Relaxed crystal structures

Cs2CaSe2 (Ibam), relaxed in HSEsol:
{"group": "Ibam", "cell": {"a": 7.905, "b": 14.179, "c": 7.261}, "sites": [["Cs", "8j", 0.1443, 0.3509, 0], ["Ca", "4a", 0, 0, 0.25], ["Se", "8j", 0.1997, 0.1028, 0]]}

CsTaSe3 (P63/mmc), relaxed in HSEsol:
{"group": "P6_3/mmc", "cell": {"a": 7.55, "c": 5.977}, "sites": [["Cs", "2d", "1/3", "2/3", 0.75], ["Ta", "2a", 0, 0, 0], ["Se", "6h", 0.159, 0.318, 0.25]]}

CsPaSe3 (Pm-3m), relaxed in HSEsol:
{"group": "Pm-3m", "cell": {"a": 5.449}, "sites": [["Cs", "1a", 0, 0, 0], ["Pa", "1b", 0.5, 0.5, 0.5], ["Se", "3c", 0, 0.5, 0.5]]}

CsPaSe3 (P63/mmc), relaxed in HSEsol:
{"group": "P6_3/mmc", "cell": {"a": 7.617, "c": 7.11}, "sites": [["Cs", "2d", "1/3", "2/3", 0.75], ["Pa", "2a", 0, 0, 0], ["Se", "6h", 0.1599, 0.3198, 0.25]]}

CsPaSe3 (Cmcm), relaxed in HSEsol:
{"group": "Cmcm", "cell": {"a": 4.136, "b": 14.996, "c": 10.581}, "sites": [["Cs", "4c", 0, 0.7401, 0.25], ["Pa", "4a", 0, 0, 0], ["Se", "8f", 0, 0.3827, 0.0432], ["Se", "4c", 0, 0.0428, 0.25]]}

CsGaSe2 (C2/c), relaxed in HSEsol:
{"group": "C2/c", "cell": {"a": 7.685, "b": 12.423, "c": 6.131, "beta": 113.37}, "sites": [["Cs", "4e", 0, 0.3607, 0.25], ["Ga", "4e", 0, -0.0035, 0.25], ["Se", "8f", 0.1854, 0.1053, 0.098]]}

CsPaSe3 (Pnma), relaxed in HSEsol:
{"group": "Pnma", "cell": {"a": 9.953, "b": 4.198, "c": 16.34}, "sites": [["Cs", "4c", 0.4463, 0.25, 0.6771], ["Pa", "4c", 0.1656, 0.25, 0.4445], ["Se", "4c", 0.1835, 0.25, 1.0024], ["Se", "4c", 0.2633, 0.25, 0.3001], ["Se", "4c", 0.0172, 0.25, 0.5942]]}

CsPaSe3 (P63/mmc), relaxed in HSEsol:
{"group": "P6_3/mmc", "cell": {"a": 7.832, "c": 13.195}, "sites": [["Cs", "2a", 0, 0, 0], ["Cs", "2c", "1/3", "2/3", 0.25], ["Pa", "4f", "1/3", "2/3", 0.6143], ["Se", "6g", 0.5, 0, 0], ["Se", "6h", 0.8206, 0.6412, 0.25]]}

CsPaSe3 (P63/mmc), relaxed in HSEsol:
{"group": "P6_3/mmc", "cell": {"a": 7.778, "c": 19.422}, "sites": [["Cs", "2b", 0, 0, 0.25], ["Cs", "4f", "1/3", "2/3", 0.0885], ["Pa", "2a", 0, 0, 0], ["Pa", "4f", "1/3", "2/3", 0.8426], ["Se", "6h", 0.5119, 0.0238, 0.25], ["Se", "12k", 0.8357, 0.6714, 0.0813]]}
